Relaxed structures from a DFT study of the reaction N-GaMe2* + NH2 → N-GaMe(CH2)* + NH3 (hydrogen abstraction by a radical; following N-H* + GaMe3 → N-GaMe2* + CH4; the grafted Ga is bonded to one N and one NH2 of the surface) on GaN(10-10), with one NH2 on each top Ga and one H on each top N

They can include metastable forms, forms that only their symmetry keeps from distorting, and reference structures, such as a clean host or a free molecule. Many lattices were held, and may come from another functional. Learned potentials proposed many of the starting structures, and made any amorphous part.

A slab (48 Ga, 36 H and 60 N atoms), relaxed in r2SCAN+rVV10 with the first 72 atoms held:
144
Lattice="10.8451 0 0 -4.9375 9.0948 0 0 0 27.5" pbc="T T F"
H 2.153 0.94 6
H 4.947 2.454 6.001
H 7.739 3.969 6
H -0.313 5.485 6.001
H 2.476 7.003 6
H 5.271 8.517 6.001
H 4.32 0.944 6.148
H 7.113 2.458 6.148
H -0.94 3.975 6.149
H 1.854 5.49 6.149
H 4.644 7.007 6.148
H -3.407 8.523 6.148
N 1.445 0.383 6.471
N 4.237 1.899 6.471
N 7.03 3.414 6.471
N -1.023 4.93 6.472
N 1.769 6.446 6.472
N 4.561 7.962 6.471
H 8.385 1.216 7.479
H 0.332 2.733 7.479
H 3.125 4.248 7.479
H 5.918 5.764 7.479
H -2.135 7.279 7.479
H 0.656 8.796 7.479
Ga 1.394 0.711 8.309
Ga 4.186 2.227 8.309
Ga 6.979 3.743 8.309
Ga -1.074 5.258 8.309
Ga 1.718 6.775 8.31
Ga 4.51 8.29 8.309
N 8.537 0.934 8.448
N 0.484 2.45 8.448
N 3.276 3.966 8.448
N 6.068 5.481 8.448
N -1.985 6.997 8.448
N 0.807 8.513 8.448
Ga 6.809 0.778 9.312
N 3.084 0.95 9.274
Ga -1.244 2.294 9.312
N 5.876 2.466 9.274
Ga 1.548 3.81 9.312
N 8.668 3.982 9.274
Ga 4.341 5.326 9.312
N 0.615 5.498 9.275
Ga -3.712 6.841 9.312
N 3.407 7.013 9.274
Ga -0.92 8.357 9.312
N 6.199 8.529 9.274
N 7.122 0.198 11.127
Ga 2.79 1.514 11.105
N -0.93 1.714 11.127
Ga 5.582 3.03 11.106
N 1.862 3.23 11.127
Ga 8.374 4.546 11.106
N 4.654 4.745 11.127
Ga 0.321 6.062 11.106
N -3.399 6.261 11.127
Ga 3.113 7.577 11.106
N -0.607 7.777 11.128
Ga 5.905 9.093 11.105
Ga 5.421 0.001 12.048
N 1.697 0.198 12.031
Ga 8.213 1.517 12.047
N 4.489 1.714 12.031
Ga 0.16 3.033 12.048
N 7.282 3.229 12.032
Ga 2.952 4.549 12.048
N -0.771 4.745 12.031
Ga 5.745 6.064 12.048
N 2.021 6.261 12.031
Ga -2.309 7.58 12.048
N 4.813 7.777 12.031
Ga 1.396 0.76 13.866
N 8.516 0.956 13.88
Ga 4.187 2.275 13.867
N 0.463 2.472 13.88
Ga 6.978 3.79 13.867
N 3.255 3.987 13.88
Ga -1.073 5.307 13.867
N 6.047 5.503 13.88
Ga 1.718 6.823 13.866
N -2.006 7.019 13.879
Ga 4.509 8.338 13.867
N 0.786 8.535 13.88
Ga 6.817 0.755 14.808
N 3.096 0.957 14.793
Ga 9.607 2.274 14.805
N 5.889 2.472 14.794
Ga 1.556 3.788 14.807
N -2.166 3.989 14.792
Ga 4.348 5.302 14.807
N 0.628 5.505 14.794
Ga 7.139 6.822 14.805
N 3.419 7.019 14.793
Ga -0.913 8.335 14.807
N -4.634 8.537 14.791
Ga -0.009 0.02 16.612
N 7.11 0.197 16.639
Ga 2.783 1.536 16.614
N 9.903 1.714 16.636
Ga 5.576 3.051 16.615
N 1.85 3.229 16.638
Ga -2.478 4.567 16.613
N 4.643 4.744 16.638
Ga 0.315 6.084 16.615
N 7.434 6.261 16.636
Ga 3.106 7.598 16.614
N -0.619 7.777 16.638
N 1.716 0.177 17.5
N 4.508 1.694 17.498
N 7.302 3.208 17.501
N -0.753 4.726 17.497
N 2.041 6.239 17.502
N 4.832 7.757 17.496
Ga 8.22 1.478 17.606
Ga 0.162 2.999 17.602
Ga 2.959 4.509 17.607
Ga 5.749 6.031 17.601
Ga -2.304 7.542 17.605
Ga 0.486 9.061 17.605
H 1.536 0.55 18.439
H 4.325 2.071 18.436
H 7.124 3.581 18.441
H -0.937 5.104 18.435
H 1.862 6.612 18.442
H 4.649 8.136 18.434
N 8.535 0.798 19.344
N 3.273 3.834 19.346
N -1.99 6.866 19.344
N 0.471 2.351 19.352
N 6.056 5.388 19.353
N 0.794 8.415 19.356
H 7.801 0.132 19.591
H -0.231 1.653 19.596
H 2.543 3.165 19.594
H 5.353 4.69 19.598
H -2.721 6.197 19.592
H 0.091 7.717 19.599
H 5.677 0.039 20.072
H 8.536 1.504 20.074
H 0.419 3.069 20.071
H 3.266 4.543 20.074
H 6 6.109 20.068
H -1.995 7.573 20.073

A slab (2 C, 49 Ga, 41 H and 60 N atoms), relaxed in r2SCAN+rVV10 with the first 72 atoms held:
152
Lattice="10.8451 0 0 -4.9375 9.0948 0 0 0 27.5" pbc="T T F"
H 2.153 0.94 6
H 4.947 2.454 6.001
H 7.739 3.969 6
H -0.313 5.485 6.001
H 2.476 7.003 6
H 5.271 8.517 6.001
H 4.32 0.944 6.148
H 7.113 2.458 6.148
H -0.94 3.975 6.149
H 1.854 5.49 6.149
H 4.644 7.007 6.148
H -3.407 8.523 6.148
N 1.445 0.383 6.471
N 4.237 1.899 6.471
N 7.03 3.414 6.471
N -1.023 4.93 6.472
N 1.769 6.446 6.472
N 4.561 7.962 6.471
H 8.385 1.216 7.479
H 0.332 2.733 7.479
H 3.125 4.248 7.479
H 5.918 5.764 7.479
H -2.135 7.279 7.479
H 0.656 8.796 7.479
Ga 1.394 0.711 8.309
Ga 4.186 2.227 8.309
Ga 6.979 3.743 8.309
Ga -1.074 5.258 8.309
Ga 1.718 6.775 8.31
Ga 4.51 8.29 8.309
N 8.537 0.934 8.448
N 0.484 2.45 8.448
N 3.276 3.966 8.448
N 6.068 5.481 8.448
N -1.985 6.997 8.448
N 0.807 8.513 8.448
Ga 6.809 0.778 9.312
N 3.084 0.95 9.274
Ga -1.244 2.294 9.312
N 5.876 2.466 9.274
Ga 1.548 3.81 9.312
N 8.668 3.982 9.274
Ga 4.341 5.326 9.312
N 0.615 5.498 9.275
Ga -3.712 6.841 9.312
N 3.407 7.013 9.274
Ga -0.92 8.357 9.312
N 6.199 8.529 9.274
N 7.122 0.198 11.127
Ga 2.79 1.514 11.105
N -0.93 1.714 11.127
Ga 5.582 3.03 11.106
N 1.862 3.23 11.127
Ga 8.374 4.546 11.106
N 4.654 4.745 11.127
Ga 0.321 6.062 11.106
N -3.399 6.261 11.127
Ga 3.113 7.577 11.106
N -0.607 7.777 11.128
Ga 5.905 9.093 11.105
Ga 5.421 0.001 12.048
N 1.697 0.198 12.031
Ga 8.213 1.517 12.047
N 4.489 1.714 12.031
Ga 0.16 3.033 12.048
N 7.282 3.229 12.032
Ga 2.952 4.549 12.048
N -0.771 4.745 12.031
Ga 5.745 6.064 12.048
N 2.021 6.261 12.031
Ga -2.309 7.58 12.048
N 4.813 7.777 12.031
Ga 1.402 0.762 13.872
N 8.515 0.957 13.879
Ga 4.184 2.272 13.873
N 0.467 2.473 13.878
Ga 6.969 3.786 13.87
N 3.258 3.987 13.882
Ga -1.075 5.306 13.864
N 6.049 5.504 13.878
Ga 1.715 6.82 13.863
N -2.003 7.021 13.88
Ga 4.506 8.338 13.863
N 0.786 8.534 13.879
Ga 6.812 0.762 14.802
N 3.096 0.961 14.816
Ga -1.236 2.278 14.798
N 5.878 2.473 14.807
Ga 1.561 3.781 14.807
N 8.674 3.987 14.78
Ga 4.355 5.301 14.805
N 0.627 5.498 14.789
Ga -3.705 6.824 14.799
N 3.416 7.014 14.784
Ga -0.913 8.341 14.809
N -4.634 8.536 14.78
Ga -0.011 0.026 16.593
N 7.114 0.212 16.629
N -0.92 1.729 16.624
N 1.874 3.219 16.646
Ga 8.361 4.567 16.596
N 4.665 4.744 16.643
Ga 0.303 6.091 16.604
N 7.434 6.264 16.632
Ga 3.088 7.608 16.595
N -0.613 7.791 16.639
Ga 2.829 1.521 16.667
Ga 5.549 3.007 16.652
N 1.701 0.158 17.501
N 7.3 3.204 17.481
Ga 2.963 4.539 17.543
N -0.765 4.725 17.471
N 2.03 6.237 17.482
N 4.808 7.775 17.459
Ga 8.247 1.478 17.591
N 4.495 1.711 17.638
Ga 0.177 3.025 17.587
Ga 5.748 6.073 17.582
Ga -2.286 7.532 17.605
Ga 0.496 9.089 17.609
H 1.49 0.472 18.45
H 7.138 3.495 18.445
H -0.999 5.108 18.399
H 1.798 6.601 18.417
H 4.584 8.145 18.393
N 8.667 0.828 19.313
N -1.878 6.799 19.296
N 0.948 8.346 19.301
N 0.401 2.503 19.386
N 3.402 4.037 19.36
N 5.786 5.748 19.45
H 1.907 8.597 19.54
H 9.589 1.193 19.572
Ga 4.287 2.222 19.561
H -0.99 7.154 19.643
H 1.351 2.348 19.702
H 4.14 4.708 19.653
H 6.592 5.248 19.814
H 8.029 1.138 20.039
H 2.608 4.137 19.988
H 5.745 6.623 19.965
H -2.571 6.959 20.018
H -0.041 3.118 20.062
H 0.377 8.681 20.071
H 2.35 0.437 20.211
H 6.813 2.987 20.204
C 3.103 1.069 20.685
C 5.911 2.576 20.662
H 6.201 1.651 21.171
H 3.745 0.401 21.27
H 2.587 1.701 21.418
H 5.602 3.285 21.44

A slab (2 C, 49 Ga, 41 H and 60 N atoms), relaxed in r2SCAN+rVV10 with the first 72 atoms held:
152
Lattice="10.8451 0 0 -4.9375 9.0948 0 0 0 27.5" pbc="T T F"
H 2.153 0.94 6
H 4.947 2.454 6.001
H 7.739 3.969 6
H -0.313 5.485 6.001
H 2.476 7.003 6
H 5.271 8.517 6.001
H 4.32 0.944 6.148
H 7.113 2.458 6.148
H -0.94 3.975 6.149
H 1.854 5.49 6.149
H 4.644 7.007 6.148
H -3.407 8.523 6.148
N 1.445 0.383 6.471
N 4.237 1.899 6.471
N 7.03 3.414 6.471
N -1.023 4.93 6.472
N 1.769 6.446 6.472
N 4.561 7.962 6.471
H 8.385 1.216 7.479
H 0.332 2.733 7.479
H 3.125 4.248 7.479
H 5.918 5.764 7.479
H -2.135 7.279 7.479
H 0.656 8.796 7.479
Ga 1.394 0.711 8.309
Ga 4.186 2.227 8.309
Ga 6.979 3.743 8.309
Ga -1.074 5.258 8.309
Ga 1.718 6.775 8.31
Ga 4.51 8.29 8.309
N 8.537 0.934 8.448
N 0.484 2.45 8.448
N 3.276 3.966 8.448
N 6.068 5.481 8.448
N -1.985 6.997 8.448
N 0.807 8.513 8.448
Ga 6.809 0.778 9.312
N 3.084 0.95 9.274
Ga -1.244 2.294 9.312
N 5.876 2.466 9.274
Ga 1.548 3.81 9.312
N 8.668 3.982 9.274
Ga 4.341 5.326 9.312
N 0.615 5.498 9.275
Ga -3.712 6.841 9.312
N 3.407 7.013 9.274
Ga -0.92 8.357 9.312
N 6.199 8.529 9.274
N 7.122 0.198 11.127
Ga 2.79 1.514 11.105
N -0.93 1.714 11.127
Ga 5.582 3.03 11.106
N 1.862 3.23 11.127
Ga 8.374 4.546 11.106
N 4.654 4.745 11.127
Ga 0.321 6.062 11.106
N -3.399 6.261 11.127
Ga 3.113 7.577 11.106
N -0.607 7.777 11.128
Ga 5.905 9.093 11.105
Ga 5.421 0.001 12.048
N 1.697 0.198 12.031
Ga 8.213 1.517 12.047
N 4.489 1.714 12.031
Ga 0.16 3.033 12.048
N 7.282 3.229 12.032
Ga 2.952 4.549 12.048
N -0.771 4.745 12.031
Ga 5.745 6.064 12.048
N 2.021 6.261 12.031
Ga -2.309 7.58 12.048
N 4.813 7.777 12.031
Ga 1.402 0.764 13.87
N 8.515 0.956 13.881
Ga 4.189 2.274 13.874
N 0.465 2.472 13.878
Ga 6.97 3.785 13.872
N 3.257 3.986 13.882
Ga -1.073 5.308 13.863
N 6.046 5.502 13.879
Ga 1.72 6.823 13.863
N -2.004 7.021 13.879
Ga 4.509 8.338 13.864
N 0.789 8.536 13.879
Ga 6.815 0.761 14.81
N 3.097 0.964 14.808
Ga -1.237 2.276 14.799
N 5.882 2.473 14.817
Ga 1.558 3.781 14.806
N 8.677 3.987 14.779
Ga 4.353 5.298 14.809
N 0.632 5.501 14.783
Ga 7.138 6.824 14.799
N 3.421 7.015 14.79
Ga -0.913 8.344 14.803
N -4.632 8.539 14.781
Ga -0.01 0.021 16.598
N 7.112 0.208 16.64
N -0.927 1.723 16.633
N 1.856 3.217 16.644
Ga 8.358 4.569 16.592
N 4.654 4.728 16.648
Ga 0.313 6.1 16.594
N 7.426 6.26 16.626
Ga 3.101 7.608 16.606
N -0.615 7.79 16.63
Ga 2.83 1.529 16.655
Ga 5.557 3.001 16.669
N 1.711 0.166 17.484
N 7.314 3.205 17.5
Ga 2.955 4.531 17.547
N -0.765 4.748 17.456
N 2.038 6.239 17.483
N 4.829 7.76 17.472
Ga 8.241 1.471 17.605
N 4.491 1.705 17.64
Ga 0.15 3.034 17.582
Ga 5.741 6.045 17.589
Ga -2.293 7.528 17.594
Ga 0.482 9.079 17.611
H 1.552 0.463 18.447
H 7.167 3.552 18.449
H -0.954 5.138 18.39
H 1.857 6.632 18.417
H 4.635 8.165 18.401
N 8.642 0.736 19.298
N -1.971 6.815 19.313
N 0.862 8.291 19.3
N 3.144 3.888 19.363
N 6.059 5.578 19.389
N 0.405 2.833 19.451
H 0.135 7.615 19.536
Ga 4.181 2.154 19.564
H -2.784 6.25 19.578
H 7.86 0.195 19.66
H 2.179 3.636 19.657
H 5.671 4.7 19.711
H 0.355 1.892 19.826
H 8.895 1.413 20.009
H -0.282 3.379 19.965
H 3.493 4.61 19.989
H -1.868 7.517 20.039
H 5.786 6.289 20.061
H 0.889 8.946 20.075
H 2.161 0.457 20.199
H 6.733 2.806 20.205
C 2.99 0.994 20.664
C 5.796 2.52 20.683
H 3.601 0.252 21.188
H 6.009 1.62 21.27
H 2.551 1.645 21.43
H 5.548 3.299 21.414

A slab (2 C, 49 Ga, 41 H and 60 N atoms), relaxed in r2SCAN+rVV10 with the first 72 atoms held:
152
Lattice="10.8451 0 0 -4.9375 9.0948 0 0 0 27.5" pbc="T T F"
H 2.153 0.94 6
H 4.947 2.454 6.001
H 7.739 3.969 6
H -0.313 5.485 6.001
H 2.476 7.003 6
H 5.271 8.517 6.001
H 4.32 0.944 6.148
H 7.113 2.458 6.148
H -0.94 3.975 6.149
H 1.854 5.49 6.149
H 4.644 7.007 6.148
H -3.407 8.523 6.148
N 1.445 0.383 6.471
N 4.237 1.899 6.471
N 7.03 3.414 6.471
N -1.023 4.93 6.472
N 1.769 6.446 6.472
N 4.561 7.962 6.471
H 8.385 1.216 7.479
H 0.332 2.733 7.479
H 3.125 4.248 7.479
H 5.918 5.764 7.479
H -2.135 7.279 7.479
H 0.656 8.796 7.479
Ga 1.394 0.711 8.309
Ga 4.186 2.227 8.309
Ga 6.979 3.743 8.309
Ga -1.074 5.258 8.309
Ga 1.718 6.775 8.31
Ga 4.51 8.29 8.309
N 8.537 0.934 8.448
N 0.484 2.45 8.448
N 3.276 3.966 8.448
N 6.068 5.481 8.448
N -1.985 6.997 8.448
N 0.807 8.513 8.448
Ga 6.809 0.778 9.312
N 3.084 0.95 9.274
Ga -1.244 2.294 9.312
N 5.876 2.466 9.274
Ga 1.548 3.81 9.312
N 8.668 3.982 9.274
Ga 4.341 5.326 9.312
N 0.615 5.498 9.275
Ga -3.712 6.841 9.312
N 3.407 7.013 9.274
Ga -0.92 8.357 9.312
N 6.199 8.529 9.274
N 7.122 0.198 11.127
Ga 2.79 1.514 11.105
N -0.93 1.714 11.127
Ga 5.582 3.03 11.106
N 1.862 3.23 11.127
Ga 8.374 4.546 11.106
N 4.654 4.745 11.127
Ga 0.321 6.062 11.106
N -3.399 6.261 11.127
Ga 3.113 7.577 11.106
N -0.607 7.777 11.128
Ga 5.905 9.093 11.105
Ga 5.421 0.001 12.048
N 1.697 0.198 12.031
Ga 8.213 1.517 12.047
N 4.489 1.714 12.031
Ga 0.16 3.033 12.048
N 7.282 3.229 12.032
Ga 2.952 4.549 12.048
N -0.771 4.745 12.031
Ga 5.745 6.064 12.048
N 2.021 6.261 12.031
Ga -2.309 7.58 12.048
N 4.813 7.777 12.031
Ga 1.403 0.764 13.87
N 8.516 0.956 13.88
Ga 4.19 2.274 13.874
N 0.466 2.472 13.878
Ga 6.971 3.786 13.872
N 3.258 3.986 13.882
Ga -1.072 5.309 13.863
N 6.047 5.502 13.879
Ga 1.722 6.823 13.863
N -2.002 7.022 13.878
Ga 4.51 8.338 13.864
N 0.79 8.536 13.879
Ga 6.816 0.761 14.809
N 3.099 0.964 14.808
Ga -1.236 2.276 14.799
N 5.883 2.473 14.816
Ga 1.559 3.781 14.806
N 8.678 3.987 14.779
Ga 4.354 5.297 14.808
N 0.633 5.501 14.783
Ga -3.706 6.825 14.797
N 3.422 7.015 14.789
Ga -0.912 8.344 14.803
N -4.631 8.54 14.78
Ga -0.008 0.022 16.597
N 7.114 0.209 16.64
N -0.927 1.723 16.632
N 1.858 3.218 16.643
Ga 8.359 4.569 16.591
N 4.655 4.727 16.648
Ga 0.314 6.1 16.594
N 7.428 6.26 16.624
Ga 3.102 7.609 16.605
N -0.614 7.79 16.63
Ga 2.833 1.53 16.655
Ga 5.56 3.001 16.668
N 1.713 0.168 17.483
N 7.316 3.205 17.499
Ga 2.956 4.532 17.546
N -0.764 4.749 17.457
N 2.04 6.24 17.482
N 4.83 7.761 17.47
Ga 8.242 1.471 17.605
N 4.494 1.707 17.64
Ga 0.152 3.033 17.581
Ga 5.743 6.046 17.587
Ga -2.293 7.529 17.592
Ga 0.484 9.08 17.611
H 1.555 0.464 18.447
H 7.167 3.554 18.448
H -0.951 5.137 18.392
H 1.857 6.633 18.416
H 4.638 8.163 18.401
N 8.638 0.734 19.299
N -1.973 6.824 19.314
N 0.862 8.294 19.301
N 0.405 2.818 19.448
N 3.139 3.887 19.362
N 6.061 5.571 19.384
H 0.128 7.628 19.542
H 7.859 0.179 19.647
Ga 4.184 2.158 19.564
H -2.778 6.245 19.575
H 2.175 3.625 19.652
H 5.649 4.704 19.707
H 0.343 1.871 19.809
H 8.869 1.412 20.018
H -0.283 3.358 19.965
H 3.478 4.608 19.994
H -1.89 7.53 20.039
H 5.811 6.288 20.058
H 0.899 8.954 20.071
H 2.154 0.475 20.21
H 6.729 2.832 20.214
C 2.999 0.994 20.667
C 5.795 2.526 20.687
H 3.611 0.238 21.17
H 6.018 1.621 21.263
H 2.583 1.641 21.448
H 5.536 3.293 21.426

A slab (2 C, 49 Ga, 41 H and 60 N atoms), relaxed in r2SCAN+rVV10 with the first 72 atoms held:
152
Lattice="10.8451 0 0 -4.9375 9.0948 0 0 0 27.5" pbc="T T F"
H 2.153 0.94 6
H 4.947 2.454 6.001
H 7.739 3.969 6
H -0.313 5.485 6.001
H 2.476 7.002 6
H 5.27 8.517 6.001
H 4.32 0.944 6.148
H 7.113 2.458 6.148
H -0.94 3.975 6.149
H 1.854 5.49 6.149
H 4.644 7.007 6.148
H -3.407 8.523 6.148
N 1.445 0.383 6.471
N 4.237 1.899 6.471
N 7.03 3.414 6.471
N -1.023 4.93 6.472
N 1.769 6.446 6.472
N 4.561 7.962 6.471
H 8.385 1.216 7.479
H 0.332 2.733 7.479
H 3.125 4.248 7.479
H 5.918 5.764 7.479
H -2.136 7.279 7.479
H 0.656 8.796 7.479
Ga 1.394 0.711 8.309
Ga 4.186 2.227 8.309
Ga 6.978 3.742 8.309
Ga -1.074 5.258 8.31
Ga 1.718 6.775 8.31
Ga 4.51 8.29 8.309
N 8.537 0.934 8.448
N 0.484 2.45 8.448
N 3.276 3.966 8.448
N 6.068 5.481 8.448
N -1.985 6.997 8.448
N 0.807 8.513 8.448
Ga 6.809 0.778 9.312
N 3.084 0.95 9.274
Ga -1.244 2.294 9.312
N 5.876 2.466 9.274
Ga 1.548 3.81 9.312
N 8.668 3.982 9.274
Ga 4.341 5.326 9.312
N 0.615 5.498 9.275
Ga -3.712 6.842 9.312
N 3.407 7.013 9.274
Ga -0.92 8.357 9.312
N 6.199 8.529 9.274
N 7.122 0.198 11.128
Ga 2.79 1.514 11.105
N -0.93 1.714 11.127
Ga 5.582 3.03 11.106
N 1.862 3.23 11.127
Ga 8.374 4.546 11.106
N 4.654 4.746 11.127
Ga 0.321 6.062 11.106
N -3.399 6.261 11.127
Ga 3.113 7.577 11.106
N -0.607 7.777 11.128
Ga 5.905 9.093 11.105
Ga 5.421 0.001 12.048
N 1.697 0.198 12.031
Ga 8.213 1.517 12.047
N 4.49 1.714 12.031
Ga 0.16 3.033 12.048
N 7.282 3.229 12.032
Ga 2.952 4.549 12.048
N -0.771 4.745 12.031
Ga 5.744 6.064 12.048
N 2.021 6.261 12.031
Ga -2.309 7.58 12.048
N 4.813 7.777 12.031
Ga 1.387 0.753 13.869
N 8.518 0.954 13.881
Ga 4.186 2.277 13.863
N 0.464 2.47 13.878
Ga 6.98 3.789 13.862
N 3.255 3.99 13.883
Ga -1.074 5.307 13.863
N 6.05 5.503 13.879
Ga 1.726 6.825 13.87
N -2.004 7.02 13.881
Ga 4.511 8.335 13.874
N 0.789 8.534 13.878
Ga 6.819 0.748 14.807
N 3.092 0.955 14.78
Ga -1.231 2.268 14.804
N 5.891 2.467 14.783
Ga 1.552 3.788 14.802
N 8.681 3.982 14.781
Ga 4.349 5.313 14.804
N 0.63 5.506 14.782
Ga 7.137 6.825 14.806
N 3.42 7.027 14.812
Ga -0.91 8.34 14.801
N 6.205 8.536 14.81
N 7.118 0.191 16.646
Ga 2.774 1.534 16.593
N 9.921 1.7 16.641
Ga 5.577 3.065 16.595
N 1.84 3.222 16.639
Ga -2.484 4.573 16.596
N 4.647 4.756 16.632
Ga 0.315 6.092 16.596
N 7.437 6.269 16.634
N -0.596 7.795 16.634
Ga 3.153 7.601 16.659
Ga 5.877 9.065 16.658
N 1.73 0.165 17.49
N 4.492 1.72 17.461
N 7.301 3.206 17.478
N -0.759 4.737 17.454
N 2.036 6.232 17.483
Ga 5.419 0.011 17.596
Ga 8.224 1.499 17.551
Ga 0.145 3.023 17.593
Ga 2.968 4.499 17.583
Ga 5.746 6.051 17.607
Ga -2.272 7.524 17.596
N 4.82 7.771 17.634
H 4.307 2.109 18.396
H 7.133 3.598 18.415
H -0.959 5.132 18.386
H 1.874 6.522 18.447
H 1.567 0.467 18.45
N 3.269 3.809 19.322
N 6.131 5.278 19.301
N -1.867 6.799 19.289
N 8.494 0.909 19.363
N 0.095 2.683 19.448
N 0.742 8.938 19.462
H 2.436 3.304 19.621
H 5.42 4.592 19.551
Ga 4.535 8.256 19.557
H -2.647 6.278 19.68
H 7.563 0.772 19.775
H 9.024 1.64 19.845
H 0.581 1.899 19.865
H 0.806 8.004 19.852
H 4.941 0.315 19.976
H 0.273 3.499 20.024
H 3.418 4.525 20.026
H -1.557 7.466 19.986
H 6.153 5.942 20.069
H 2.507 6.578 20.206
H -3.752 8.923 20.178
C 3.346 7.102 20.668
C 6.163 8.617 20.662
H 3.953 6.347 21.18
H 6.414 7.726 21.249
H -0.017 0.298 21.387
H 2.924 7.751 21.444

A slab (2 C, 49 Ga, 43 H and 61 N atoms, net moment 1 μB), relaxed in r2SCAN+rVV10 with the first 72 atoms held:
155
Lattice="10.8451 0 0 -4.9375 9.0948 0 0 0 30" pbc="T T F"
H 2.153 0.94 6
H 4.947 2.454 6.001
H 7.739 3.969 6
H -0.313 5.485 6.001
H 2.476 7.002 6
H 5.27 8.517 6.001
H 4.32 0.944 6.148
H 7.113 2.458 6.148
H -0.94 3.975 6.149
H 1.854 5.49 6.149
H 4.644 7.007 6.148
H -3.407 8.523 6.148
N 1.445 0.383 6.471
N 4.237 1.899 6.471
N 7.03 3.414 6.471
N -1.023 4.93 6.472
N 1.769 6.446 6.472
N 4.561 7.962 6.471
H 8.385 1.216 7.479
H 0.332 2.733 7.479
H 3.125 4.248 7.479
H 5.918 5.764 7.479
H -2.136 7.279 7.479
H 0.656 8.796 7.479
Ga 1.394 0.711 8.309
Ga 4.186 2.227 8.309
Ga 6.978 3.742 8.309
Ga -1.074 5.258 8.31
Ga 1.718 6.775 8.31
Ga 4.51 8.29 8.309
N 8.537 0.934 8.448
N 0.484 2.45 8.448
N 3.276 3.966 8.448
N 6.068 5.481 8.448
N -1.985 6.997 8.448
N 0.807 8.513 8.448
Ga 6.809 0.778 9.312
N 3.084 0.95 9.274
Ga -1.244 2.294 9.312
N 5.876 2.466 9.274
Ga 1.548 3.81 9.312
N 8.668 3.982 9.274
Ga 4.341 5.326 9.312
N 0.615 5.498 9.275
Ga -3.712 6.842 9.312
N 3.407 7.013 9.274
Ga -0.92 8.357 9.312
N 6.199 8.529 9.274
N 7.122 0.198 11.128
Ga 2.79 1.514 11.105
N -0.93 1.714 11.127
Ga 5.582 3.03 11.106
N 1.862 3.23 11.127
Ga 8.374 4.546 11.106
N 4.654 4.746 11.127
Ga 0.321 6.062 11.106
N -3.399 6.261 11.127
Ga 3.113 7.577 11.106
N -0.607 7.777 11.128
Ga 5.905 9.093 11.105
Ga 5.421 0.001 12.048
N 1.697 0.198 12.031
Ga 8.213 1.517 12.047
N 4.49 1.714 12.031
Ga 0.16 3.033 12.048
N 7.282 3.229 12.032
Ga 2.952 4.549 12.048
N -0.771 4.745 12.031
Ga 5.744 6.064 12.048
N 2.021 6.261 12.031
Ga -2.309 7.58 12.048
N 4.813 7.777 12.031
Ga 1.401 0.762 13.869
N 8.514 0.954 13.88
Ga 4.188 2.274 13.873
N 0.464 2.471 13.878
Ga 6.971 3.785 13.872
N 3.255 3.985 13.883
Ga -1.073 5.305 13.864
N 6.045 5.5 13.879
Ga 1.719 6.823 13.864
N -2.003 7.019 13.878
Ga 4.51 8.336 13.864
N 0.788 8.536 13.88
Ga 6.813 0.763 14.808
N 3.096 0.964 14.808
Ga 9.608 2.273 14.799
N 5.88 2.474 14.817
Ga 1.556 3.781 14.808
N 8.677 3.985 14.782
Ga 4.352 5.296 14.809
N 0.631 5.5 14.785
Ga 7.139 6.821 14.796
N 3.421 7.014 14.788
Ga -0.916 8.343 14.802
N -4.632 8.537 14.781
Ga -0.009 0.02 16.598
N 7.109 0.206 16.637
N -0.931 1.719 16.632
N 1.853 3.22 16.648
Ga 8.36 4.565 16.596
N 4.652 4.727 16.65
Ga 0.311 6.096 16.597
N 7.428 6.257 16.623
Ga 3.1 7.608 16.602
N -0.618 7.786 16.629
Ga 2.827 1.533 16.654
Ga 5.555 3.001 16.67
N 1.711 0.168 17.484
N 7.313 3.203 17.501
N -0.765 4.745 17.465
N 2.037 6.241 17.483
N 4.827 7.76 17.469
Ga 8.236 1.465 17.602
N 4.49 1.704 17.637
Ga 0.147 3.027 17.586
Ga 2.954 4.533 17.56
Ga 5.744 6.044 17.585
Ga -2.296 7.528 17.592
Ga 0.478 9.077 17.605
H 1.554 0.466 18.447
H -0.959 5.137 18.397
H 1.858 6.636 18.417
H 4.637 8.156 18.401
H 7.164 3.544 18.452
N 8.621 0.738 19.303
N -1.986 6.82 19.315
N 0.858 8.299 19.299
N 0.394 2.77 19.449
N 3.13 3.874 19.367
N 6.05 5.606 19.396
H 0.134 7.622 19.539
H 7.85 0.159 19.63
Ga 4.181 2.159 19.555
H 2.17 3.583 19.638
H -2.813 6.278 19.586
H 5.612 4.744 19.7
H 0.25 1.821 19.781
H 8.809 1.423 20.027
H -0.26 3.347 19.972
H 3.445 4.568 20.048
H 5.676 6.326 20.007
H -1.868 7.531 20.031
H 0.88 8.962 20.068
H 2.179 0.455 20.218
H 6.716 2.899 20.22
C 3.016 0.987 20.674
C 5.794 2.539 20.679
H 3.635 0.243 21.187
H 6.053 1.635 21.242
H 2.585 1.638 21.446
H 5.494 3.289 21.425
N 4.197 5.238 22.081
H 5.104 5.6 22.402
H 3.888 4.647 22.863
